Relaxed structures: SbTa on amorphous Al2O3

The learned potential PET-MAD made the oxide and the electrode by melting and quenching. DFT then relaxed the atoms toward forces of 0.1 eV/Å.

A periodic stack of oxide and electrode (Al58O87Sb26Ta25), relaxed in r2SCAN:
196
Lattice="10.5 0 0 0 10.5 0 0 0 28.5763" pbc="T T T"
O 9.19 2.808 0.184
O 1.104 7.108 0.344
O 6.72 7.106 0.37
O 9.129 8.726 0.362
Al 8.736 0.04 0.509
O 4.665 0.114 0.481
Al 1.868 3.443 0.499
O 9.333 6.221 0.562
O 3.66 2.959 0.721
Al 4.99 1.745 0.782
Al 5.425 6.175 1.097
O 2.095 9.859 1.1
O 0.458 4.382 1.156
Al 7.754 8.152 1.292
O 3.82 6.803 1.447
O 1.24 1.901 1.466
O 7.278 9.782 1.547
Al 0.264 6.061 1.719
Al 9.521 2.728 1.943
O 8.893 1.034 2.017
O 6.156 1.834 2.096
O 8.17 3.859 2.488
O 6.11 5.412 2.48
Al 7.245 0.502 2.811
Al 2.315 9.908 2.819
O 1.462 6.643 2.92
O 7.706 7.425 2.902
Al 8.004 5.575 3.081
Al 3.153 6.924 3.059
Al 6.782 3.024 3.243
Al 1.298 1.699 3.255
O 9.736 5.946 3.317
O 3.003 0.926 3.449
O 0.015 2.913 3.434
O 0.723 10.448 3.532
O 3.084 8.575 3.725
O 3.678 5.575 4.039
O 6.395 9.863 4.087
O 7.539 1.707 4.198
O 5.428 3.562 4.232
Al 5.503 5.361 4.162
Al 6.939 8.17 4.297
Al 0.467 6.571 4.415
O 7.353 5.156 4.7
O 5.589 7.096 4.731
O 1.709 2.351 5.092
Al 0.358 3.485 5.073
Al 2.955 1.153 5.234
O 0.795 8.132 5.216
Al 0.424 9.909 5.189
O 1.146 5.123 5.294
Al 2.775 8.613 5.564
Al 2.933 5.307 5.667
O 7.931 8.248 5.726
Al 5.68 10.453 5.652
O 4.61 1.393 5.784
O 9.546 0.195 5.947
Al 8.148 1.737 5.859
Al 5.235 3.081 5.932
O 9.329 3.178 5.887
O 2.083 10.229 5.87
O 4.54 9.166 6.101
Al 8.044 4.442 6.199
O 3.219 7.002 6.234
O 4.048 4.239 6.408
Al 4.974 7.457 6.401
O 6.914 3.074 6.505
O 7.121 0.368 6.6
Al 8.385 9.623 6.793
O 8.658 5.717 7.124
Al 7.825 7.198 7.361
O 6.115 6.983 7.524
O 8.565 8.589 8.142
Sb 1.422 4.073 8.971
Sb 0.697 7.083 9.115
Sb 9.232 3.263 9.662
Sb 2.944 1.599 10.02
Sb 3.385 8.091 10.208
Sb 0.518 10.191 10.16
Sb 5.447 3.822 10.712
Sb 5.849 6.787 10.895
Ta 10.212 5.453 11.134
Ta 2.551 5.35 11.175
Ta 0.648 2.322 11.716
Sb 5.471 0.312 11.766
Sb 8.822 8.027 11.77
Sb 8.412 1.444 11.958
Ta 1.163 7.695 12.034
Ta 2.63 10.227 12.207
Ta 3.541 2.747 12.612
Ta 10.307 10.128 12.977
Ta 4.61 8.417 13.18
Sb 8.546 4.712 13.336
Ta 5.471 5.209 13.287
Ta 0.936 4.394 13.463
Ta 6.398 2.6 13.604
Sb 2.93 6.251 13.751
Ta 7.4 10.134 14.03
Ta 1.578 1.461 14.304
Ta 4.33 0.748 14.403
Sb 6.878 7.369 14.403
Ta 9.25 2.254 14.554
Sb 10.328 7.726 14.712
Ta 2.358 8.925 14.744
Ta 3.737 3.84 15.229
Ta 6.837 4.489 15.61
Ta 10.061 10.269 15.819
Ta 4.615 6.558 15.955
Ta 5.329 9.28 16.006
Ta 9.47 5.482 16.099
Sb 1.013 3.393 16.171
Ta 1.678 6.155 16.223
Ta 7.555 0.916 16.337
Sb 5.199 2.132 16.725
Ta 8.058 8.26 16.702
Sb 2.434 0.395 16.884
Sb 8.472 3.276 17.529
Sb 3.163 8.26 17.753
Sb 6.732 6.071 18.043
Sb 3.627 4.887 18.056
Sb 10.353 7.424 18.197
Sb 9.302 10.429 18.521
Sb 0.526 4.682 18.722
Sb 6.532 9.753 18.665
O 2.509 6.366 21.187
O 10.168 7.801 21.281
O 5.289 4.855 21.48
O 8.434 4.948 21.469
Al 6.909 5.667 21.743
O 6.596 2.256 21.814
O 7.147 7.368 21.789
Al 1.124 7.128 21.909
Al 3.881 5.816 22.054
O 7.718 9.669 22.089
Al 8.773 8.244 22.169
Al 7.095 0.754 22.526
Al 5.86 3.529 22.677
Al 9.546 4.74 22.706
Al 6.156 8.625 22.698
O 4.546 7.372 22.843
O 0.533 5.618 22.912
O 5.467 10.307 22.972
O 1.718 8.165 23.255
O 3.255 4.766 23.473
O 6.534 5.076 23.547
O 9.388 7.918 23.893
O 7.876 1.173 23.976
O 4.988 2.614 23.961
O 9.399 3.71 23.992
Al 4.72 0.754 24.212
Al 1.651 5.211 24.236
Al 3.24 7.643 24.151
O 6.768 8.071 24.271
O 3.04 1.26 24.613
Al 3.333 3.182 24.614
Al 6.145 6.438 24.637
Al 8.617 2.438 24.8
Al 0.508 8.002 24.761
O 1.655 3.639 25.02
O 1.844 6.721 25.132
O 3.589 9.165 25.131
O 0.738 9.761 25.342
O 4.557 6.78 25.352
Al 8.298 7.997 25.354
Al 2.365 10.414 25.558
O 5.585 0.802 25.769
O 9.977 1.786 25.786
O 7.4 2.911 26.026
O 7.337 6.499 26.018
O 8.361 9.715 25.96
Al 5.693 2.541 26.055
O 4.21 3.514 26.155
Al 9.896 0.071 26.255
Al 0.536 3.155 26.313
O 9.925 7.66 26.339
Al 4.573 8.212 26.353
Al 6.826 10.332 26.651
O 10.302 4.593 26.862
O 5.971 8.898 26.969
O 2.476 0.106 27.292
O 1.462 2.458 27.643
Al 6.894 5.937 27.592
O 3.47 8.046 27.734
O 7.618 0.854 27.882
O 5.742 2.669 27.95
Al 7.625 2.722 27.854
Al 4.205 3.98 27.879
O 10.258 0.211 28.002
O 7.72 4.53 28.062
O 5.223 5.415 28.082
Al 10.09 7.518 28.077
O 2.678 4.92 28.206
Al 9.502 4.555 28.372
Al 1.312 0.842 28.538
Al 2.729 6.638 28.52
Al 3.39 9.678 28.489

A periodic stack of oxide and electrode (Al58O87Sb26Ta25), relaxed in r2SCAN:
196
Lattice="10.5 0 0 0 10.5 0 0 0 28.0548" pbc="T T T"
O 2.325 1.724 0.244
O 7.102 2.433 0.239
O 6.793 7.501 0.495
O 2.144 9.76 0.619
Al 2.129 7.913 0.698
Al 8.233 1.167 0.794
O 4.062 7.981 0.915
Al 0.266 9.904 0.923
O 5.083 3.626 1.024
Al 6.912 4.116 1.104
O 0.256 3.114 1.192
Al 1.374 4.599 1.249
O 2.209 6.299 1.476
O 0.488 8.224 1.635
Al 2.384 0.737 1.667
O 10.331 5.329 1.951
Al 7.146 7.188 2.245
O 8.637 0.574 2.347
O 6.604 5.528 2.268
O 0.812 0.426 2.41
O 7.937 3.556 2.426
Al 9.671 3.747 2.436
Al 4.115 3.289 2.458
O 2.604 4.183 2.633
Al 4.445 8.197 2.617
O 3.662 1.534 2.699
Al 10.431 6.923 2.669
O 6.149 8.456 3.017
Al 2.622 5.894 3.131
O 8.716 7.288 3.059
Al 9.938 0.916 3.446
O 3.607 9.449 3.53
O 4.087 6.734 3.557
O 10.017 2.68 3.811
Al 7 4.489 3.847
O 5.128 3.704 3.853
O 1.182 6.513 3.912
Al 4.17 0.563 4.076
O 8.912 5.055 4.515
O 5.887 0.431 4.596
Al 6.365 9.198 4.687
O 6.688 6.111 4.804
Al 8.403 6.787 4.848
O 9.805 0.129 5.003
O 7.404 3.152 5.077
Al 5.022 6.585 5.141
Al 9.176 3.45 5.197
O 7.819 8.556 5.328
Al 4.252 3.737 5.444
Al 3.315 9.014 5.442
O 2.674 2.913 5.541
O 5 8.346 5.529
O 3.28 0.294 5.595
Al 1.027 6.68 5.714
O 9.906 7.406 5.664
Al 6.566 1.753 5.773
O 4.182 5.353 5.933
Al 9.434 9.1 5.923
O 2.167 7.944 5.988
O 4.981 2.352 6.343
O 0.979 5.116 6.408
O 10.179 2.647 6.455
Al 1.318 3.473 6.604
O 7.765 1.087 6.745
Al 9.482 0.954 6.768
Al 3.346 1.638 6.813
O 9.864 9.873 7.393
O 2.204 2.582 7.902
Sb 3.744 10.25 8.856
Sb 3.908 4.97 9.393
Sb 7.637 6.277 9.429
Sb 0.104 1.394 9.637
Sb 5.817 2.809 9.84
Ta 2.754 2.275 9.879
Sb 2.291 7.688 9.883
Sb 10.458 5.301 10.667
Sb 9.719 9.404 10.703
Sb 6.034 8.297 10.853
Ta 5.008 0.374 11.259
Ta 2.195 10.331 11.336
Ta 5.79 5.469 11.443
Sb 8.685 1.912 11.949
Ta 2.543 5.193 11.97
Ta 8.558 7.186 11.98
Ta 0.81 2.843 12.074
Ta 0.863 7.695 12.341
Ta 3.732 7.774 12.593
Ta 6.019 2.721 12.676
Ta 7.519 10.03 12.696
Sb 3.349 2.088 12.851
Ta 10.343 5.19 13.495
Sb 7.525 4.998 13.607
Ta 10.1 10.062 13.563
Ta 6.32 7.599 13.709
Ta 4.551 5.296 13.935
Ta 4.861 10.325 13.905
Sb 2.187 9.52 14.243
Ta 2.177 3.897 14.581
Sb 10.347 2.293 14.722
Ta 1.888 6.674 14.709
Ta 8.972 7.576 14.72
Sb 7.139 1.304 14.836
Ta 4.679 2.826 15.366
Ta 4.246 7.922 15.507
Ta 8.115 3.617 16.036
Ta 6.86 9.197 16
Ta 6.417 5.905 16.137
Sb 10.451 5.38 16.402
Sb 10.037 9.798 16.424
Ta 3.579 5.268 16.692
Sb 4.438 0.228 16.772
Sb 2.14 2.441 17.024
Sb 8.062 0.901 17.657
Sb 8.446 7.574 17.732
Sb 2.288 7.834 17.662
Sb 5.587 3.512 17.9
Sb 5.195 7.545 18.201
Sb 8.003 4.688 18.59
Sb 1.735 5.017 18.755
O 4.577 1.781 20.865
O 7.728 8.467 20.962
O 2.115 9.808 21.006
Al 3.277 0.545 21.109
O 7.532 0.95 21.067
O 10.009 3.359 21.312
O 9.935 0.59 21.353
O 4.729 4.428 21.356
O 2.249 2.01 21.505
Al 8.927 2.038 21.569
Al 8.557 9.866 21.566
Al 5.888 0.933 21.683
O 4.725 10.03 21.724
Al 3.71 3.113 21.766
Al 0.702 10.022 21.926
Al 7.37 7.185 22.021
Al 1.036 3.18 22.083
O 5.535 7.175 22.09
O 10.046 8.761 22.31
O 2.274 4.41 22.4
O 7.315 5.34 22.36
Al 5.51 5.437 22.418
Al 4.665 8.581 22.682
O 8.374 2.571 23.236
O 6.085 1.465 23.329
O 8.193 10.135 23.321
Al 8.22 4.333 23.543
O 3.948 2.918 23.628
O 7.957 7.481 23.66
O 1.099 10.473 23.677
O 0.703 2.757 23.832
O 3.222 8.561 23.757
Al 3.224 4.502 23.872
Al 9.243 8.719 23.916
O 4.781 5.398 24.094
Al 7.716 1.114 24.201
O 5.598 8.946 24.161
O 9.628 4.943 24.44
Al 1.728 9.059 24.537
Al 0.446 1.259 24.704
Al 5.076 1.997 24.707
Al 6.917 8.122 24.937
O 0.25 8.163 24.864
Al 0.538 4.079 24.978
O 7.301 4.444 25.11
O 2.101 4.954 25.171
Al 4.178 9.433 25.179
O 4.013 0.713 25.299
O 9.321 0.857 25.28
O 6.597 1.128 25.65
Al 5.649 5.087 25.672
O 8.289 8.936 25.66
O 2.563 9.471 26.044
O 1.395 1.515 26.138
O 5.083 3.369 26.113
O 6.512 6.783 26.065
Al 8.785 4.651 26.184
O 10.172 3.545 26.472
Al 0.079 7.638 26.544
O 5.26 9.009 26.631
O 9.334 6.402 26.731
Al 9.027 10.258 26.692
Al 2.871 0.68 26.827
Al 2.599 5.58 26.811
O 4.335 6.028 26.864
Al 6.073 0.069 26.966
O 1.666 7.097 27.148
Al 7.733 6.652 27.363
O 10.182 9.093 27.431
Al 0.715 2.434 27.637
Al 5.148 7.505 27.605
O 4.729 0.944 27.732
Al 5.393 2.569 27.681
O 1.942 4.269 27.703
O 7.601 4.919 27.691
O 7.589 10.358 27.812
O 9.895 0.949 28.023

A periodic stack of oxide and electrode (Al58O87Sb26Ta25), relaxed in r2SCAN:
196
Lattice="10.5 0 0 0 10.5 0 0 0 28.4271" pbc="T T T"
O 8.777 9.379 0.134
O 6.572 1.007 0.346
O 1.063 1.723 0.298
O 8.721 2.914 0.541
O 6.21 8.402 0.548
Al 6.953 6.849 0.777
Al 7.116 9.855 0.792
Al 9.859 8.143 0.857
Al 10.258 2.444 1.207
Al 3.852 6.985 1.228
Al 2.582 2.361 1.267
O 5.402 5.98 1.361
Al 2.379 9.639 1.496
O 8.491 7.319 1.727
Al 7.562 1.902 1.754
O 0.873 8.598 1.799
O 3.579 3.712 1.961
O 2.715 0.779 2.186
O 6.419 3.117 2.228
O 2.549 6.185 2.245
O 3.696 8.576 2.17
Al 5.274 4.38 2.318
O 7.37 0.093 2.439
O 1.071 3.08 2.38
O 9.345 1.756 2.587
Al 1.394 7.301 3.037
Al 2.784 4.615 3.297
Al 8.657 6.871 3.427
O 10.405 6.454 3.465
Al 0.067 2.316 3.717
O 4.5 5.098 3.817
O 7.636 5.52 3.784
Al 2.748 1.144 3.909
Al 4.057 8.71 3.987
Al 7.337 9.885 4.03
O 8.566 8.535 4.209
O 2.14 8.321 4.279
O 5.933 8.83 4.254
O 3.15 2.776 4.396
O 1.047 0.999 4.463
O 3.843 10.428 4.537
O 10.027 3.593 4.726
O 1.815 5.284 4.662
Al 0.017 5.306 4.945
O 7.299 0.61 5.442
O 6.037 3.643 5.405
Al 7.432 4.964 5.444
Al 4.716 5.84 5.394
O 4.252 7.539 5.392
Al 4.335 3.186 5.615
O 9.218 6.331 5.721
Al 5.964 8.063 5.938
Al 9.117 8.096 5.866
O 6.308 6.273 6.047
Al 1.81 8.388 6.048
Al 0.706 0.285 6.108
O 0.091 9.075 6.095
Al 4.067 0.115 6.313
Al 6.834 2.261 6.296
O 4.846 1.697 6.404
O 3.756 4.708 6.406
O 8.152 3.569 6.474
Al 2.085 5.329 6.507
Al 9.9 3.223 6.585
O 2.35 10.084 6.599
O 7.643 8.648 6.688
O 10.278 1.543 6.777
O 0.556 4.545 6.759
O 1.934 6.969 6.949
O 5.333 9.536 6.891
Al 6.974 10.25 7.045
O 7.033 1.297 7.915
Sb 2.829 2.288 8.708
Sb 5.936 4.282 9.492
Sb 10.134 0.13 9.606
Sb 9.444 3.135 9.685
Sb 4.842 7.05 9.848
Ta 6.965 1.481 9.989
Sb 7.18 9.204 10.207
Sb 2.311 4.581 10.271
Sb 4.118 10.289 10.527
Sb 9.169 6.253 10.743
Ta 1.455 1.762 11.026
Ta 4.557 2.422 11.13
Ta 7.435 4.159 11.867
Ta 6.911 7.198 12.138
Ta 0.059 4.084 12.178
Ta 4.814 5.332 12.18
Sb 1.023 9.538 12.159
Ta 3.825 8.126 12.331
Sb 8.318 1.495 12.418
Ta 6.089 10.25 12.789
Ta 2.764 3.36 12.938
Sb 1.922 6.17 12.928
Ta 3.259 0.556 13.269
Ta 0.44 1.699 13.646
Ta 5.674 2.573 13.736
Ta 9.259 6.084 13.744
Sb 8.561 8.85 13.759
Ta 8.689 3.423 14.357
Ta 5.65 8.003 14.387
Ta 6.697 5.296 14.606
Ta 0.932 4.318 14.99
Sb 3.068 8.805 15.044
Ta 7.895 0.643 15.127
Sb 4.014 4.72 15.061
Ta 0.569 9.982 15.143
Ta 5.069 0.552 15.639
Ta 2.784 2.123 15.638
Sb 0.573 7.038 15.881
Sb 7.629 7.401 16.328
Ta 10.195 1.947 16.401
Ta 6.98 2.807 16.465
Ta 9.061 4.973 16.729
Sb 4.92 8.668 17.339
Sb 9.507 9.852 17.494
Sb 1.912 0.179 17.654
Sb 6.315 5.17 17.76
Sb 1.172 3.934 17.944
Sb 4.403 2.351 18.02
Sb 6.694 0.437 18.12
Sb 0.038 6.644 18.626
Sb 8.924 2.765 18.737
O 6.899 4.182 21.316
O 9.792 7.248 21.304
Al 8.251 3.124 21.439
O 10.301 10.314 21.398
O 2.706 10.421 21.394
O 7.311 1.361 21.557
O 4.741 2.211 21.707
O 7.049 6.966 21.698
O 3.355 7.365 21.66
O 1.49 2.519 21.82
O 9.398 4.53 21.848
O 5.403 9.591 21.781
Al 1.266 0.678 21.914
Al 8.562 6.144 21.923
Al 3.604 9.048 21.937
Al 8.807 0.584 22.062
Al 5.447 3.856 22.1
O 3.743 4.474 22.077
Al 5.729 0.819 22.178
Al 9.952 8.711 22.156
Al 3.162 2.783 22.27
Al 6.739 8.509 22.328
O 9.461 2.175 22.422
O 8.29 9.441 22.55
Al 0.201 3.588 22.674
Al 3.003 6.01 22.657
O 1.295 5.531 23.04
O 0.489 8.348 23.61
O 1.094 0.436 23.665
O 8.862 6.509 23.729
O 3.353 9.002 23.729
O 5.672 3.687 23.857
Al 0.176 6.606 23.943
O 5.656 0.818 23.951
O 3.215 2.24 23.956
O 6.289 8.245 24.059
O 4.072 6.275 24.214
O 0.562 3.276 24.388
Al 1.743 9.395 24.544
Al 4.552 7.979 24.555
Al 1.708 1.71 24.75
Al 4.838 2.316 24.774
Al 7.561 7.153 24.839
Al 5.188 5.024 24.966
O 6.51 5.964 25.478
Al 5.873 10.384 25.522
O 0.33 6.054 25.641
O 2.319 0.172 25.773
O 4.217 3.824 25.833
O 2.041 8.09 25.915
Al 0.531 4.155 25.969
O 4.713 9.007 26.037
O 8.665 7.741 26.138
O 7.455 10.171 26.08
O 5.137 1.332 26.265
O 1.589 2.493 26.4
Al 8.881 9.515 26.732
O 10.374 10.378 26.657
O 9.449 4.395 26.781
Al 2.991 3.49 26.994
Al 9.341 6.262 26.955
Al 1.621 6.707 27.033
Al 3.191 8.949 26.979
O 1.91 4.89 27.098
Al 1.318 0.657 27.241
O 6.437 3.493 27.497
Al 5.523 2.086 27.812
Al 8.003 4.052 27.805
O 0.077 7.057 28.033
O 7.922 5.838 28.102
O 3.118 7.364 28.057
O 3.714 2.447 28.235
O 2.451 9.995 28.213

A periodic stack of oxide and electrode (Al58O87Sb26Ta25), relaxed in r2SCAN:
196
Lattice="10.5 0 0 0 10.5 0 0 0 27.9546" pbc="T T T"
Al 4.176 1.89 -0.001
O 8.659 5.689 0.067
O 8.002 0.194 0.311
O 7.815 2.797 0.536
Al 4.647 4.981 0.572
Al 7.393 6.88 0.708
O 5.081 3.217 0.8
O 5.627 6.378 0.831
O 2.923 5.136 1.05
O 4.327 0.559 1.17
O 3.487 8.351 1.159
Al 1.843 7.458 1.319
Al 0.501 1.949 1.447
O 0.402 6.228 1.375
Al 2.667 10.023 1.362
O 6.737 8.389 1.701
Al 6.646 3.028 1.775
Al 8.25 0.535 1.978
O 1.323 3.361 1.971
Al 5.037 7.872 2.011
O 1.899 0.987 2.062
O 1.203 9.001 2.072
O 8.141 6.523 2.369
O 9.616 1.597 2.486
O 6.718 1.326 2.568
Al 1.876 4.963 2.577
O 8.959 9.588 2.677
Al 5.106 0.598 2.77
Al 9.809 6.122 2.786
O 6.436 4.304 2.897
O 2.311 6.702 2.939
Al 7.935 8.216 3.021
Al 2.466 2.351 3.194
O 4.943 9.405 3.181
O 3.035 4.03 3.633
O 4.931 6.841 3.551
Al 0.151 9.063 3.554
O 0.311 5.029 3.732
O 4.044 1.593 3.776
O 9.656 7.558 3.908
Al 6.156 5.579 4.03
Al 10.075 1.481 4.174
O 1.226 2.019 4.442
Al 3.065 7.193 4.457
O 7.205 8.261 4.675
Al 5.558 9.001 4.807
O 10.244 10.329 4.755
O 1.57 8.401 4.92
O 8.724 2.09 5.116
O 7.582 5.705 5.244
Al 3.612 4.402 5.268
O 5.77 0.207 5.354
Al 0.756 5.083 5.447
O 5.258 4.931 5.465
O 2.474 5.771 5.509
Al 8.659 7.171 5.494
O 4.049 8.366 5.544
Al 4.431 1.565 5.583
Al 7.172 1.287 5.871
O 5.986 2.566 6.036
O 3.273 2.923 6.13
O 2.956 0.54 6.182
Al 1.685 2.011 6.196
O 10.253 6.308 6.156
Al 2.679 9.318 6.204
Al 6.782 4.261 6.309
O 0.572 3.609 6.371
Al 0.572 7.831 6.465
O 9.444 8.551 6.468
Al 9.608 10.323 6.488
Al 9.518 2.741 6.686
O 0.145 1.264 6.936
O 8.09 0.426 7.012
O 8.175 3.675 7.18
O 1.697 8.647 7.463
Sb 6.279 5.905 8.994
Sb 2.607 4.701 9.423
Sb 9.733 6.152 9.641
Sb 8.777 9.036 9.602
Sb 5.292 3.236 10.065
Sb 1.876 1.912 10.216
Sb 4.109 8.667 10.43
Sb 9.176 2.173 10.837
Ta 1.883 6.819 10.987
Ta 6.87 7.709 11.124
Ta 7.776 4.673 11.248
Ta 4.637 5.904 11.467
Ta 0.271 4.456 11.863
Sb 1.063 9.342 11.917
Sb 6.145 10.406 11.957
Ta 3.538 0.811 12.217
Ta 2.948 3.759 12.234
Ta 8.882 10.233 12.184
Ta 9.52 7.355 12.279
Ta 5.687 3.286 12.827
Ta 0.788 1.497 12.908
Ta 6.782 5.953 13.34
Ta 4.585 8.23 13.4
Ta 8.539 2.958 13.503
Ta 1.54 6.397 13.61
Ta 7.587 8.587 14.054
Sb 4.12 5.371 14.365
Ta 9.242 5.651 14.393
Ta 6.354 1.054 14.482
Sb 1.075 3.713 14.559
Sb 2.574 10.245 14.591
Ta 0.098 8.671 14.725
Ta 3.774 2.428 14.77
Sb 9.155 0.567 14.956
Ta 6.454 3.965 15.412
Ta 3.027 7.753 15.835
Sb 5.575 9.31 15.969
Ta 6.075 6.643 16.085
Ta 0.798 5.943 16.372
Sb 9.114 3.828 16.474
Sb 8.768 7.492 16.482
Ta 3.945 4.308 17.016
Sb 5.669 1.841 17.128
Sb 2.533 1.804 17.308
Sb 0.77 8.577 17.726
Sb 10.311 1.965 18.239
Sb 3.405 9.607 18.228
Sb 4.03 6.725 18.334
Sb 6.511 4.534 18.356
Sb 1.44 4.449 18.715
Sb 6.883 7.357 18.858
O 9.297 6.027 20.442
O 10.387 0.583 20.994
O 2.743 0.425 21.22
Al 10.048 7.29 21.376
O 1.086 8.284 21.435
Al 8.855 4.775 21.544
Al 1.199 10.109 21.483
O 7.654 1.766 21.593
Al 9.342 1.642 21.823
O 9.982 3.388 21.785
O 7.151 4.458 21.842
O 4.772 2.917 21.939
Al 3.366 1.784 22.046
Al 6.52 2.85 22.248
O 8.918 8.252 22.238
O 0.658 5.974 22.33
O 6.121 7.305 22.319
O 2.404 3.275 22.401
Al 0.909 4.155 22.532
Al 1.967 7.224 22.713
O 3.26 5.894 22.766
Al 3.938 4.237 22.946
O 3.43 8.334 22.902
Al 7.392 8.447 23.017
Al 7.042 5.882 23.113
O 8.813 5.564 23.21
Al 4.621 7.009 23.295
O 1.346 10.274 23.311
O 3.863 0.942 23.619
O 9.321 1.116 23.608
O 5.479 5.156 23.593
Al 3.054 9.868 23.637
O 6.856 9.951 23.592
O 6.44 2.205 24.018
Al 7.622 0.847 24.179
O 0.554 4.387 24.244
Al 10.272 6.049 24.172
Al 0.238 0.509 24.441
O 7.332 7.298 24.416
O 1.049 7.396 24.381
Al 4.803 1.967 24.722
O 4.073 3.563 24.657
O 4.728 6.908 25.141
O 2.987 9.272 25.319
O 0.895 1.911 25.371
Al 4.937 5.077 25.39
Al 0.151 3.511 25.686
O 9.612 5.957 25.815
Al 1.397 8.444 25.823
O 7.885 0.617 25.943
Al 6.34 7.391 25.863
O 0.455 9.987 25.882
O 8.94 3.285 26.147
O 6.575 5.376 26.153
O 4.633 1.189 26.345
Al 8.246 4.933 26.477
O 5.62 9.181 26.511
Al 4.048 9.94 26.548
Al 1.286 0.943 26.849
O 3.984 4.78 26.874
O 0.83 4.517 27.034
Al 7.281 9.712 27.014
O 7.572 7.928 27.142
Al 8.554 1.766 27.281
O 1.196 7.465 27.335
O 2.533 2.411 27.543
Al 10.425 6.09 27.499
O 2.515 10.303 27.535
Al 2.433 4.179 27.566
O 10.389 1.524 27.816
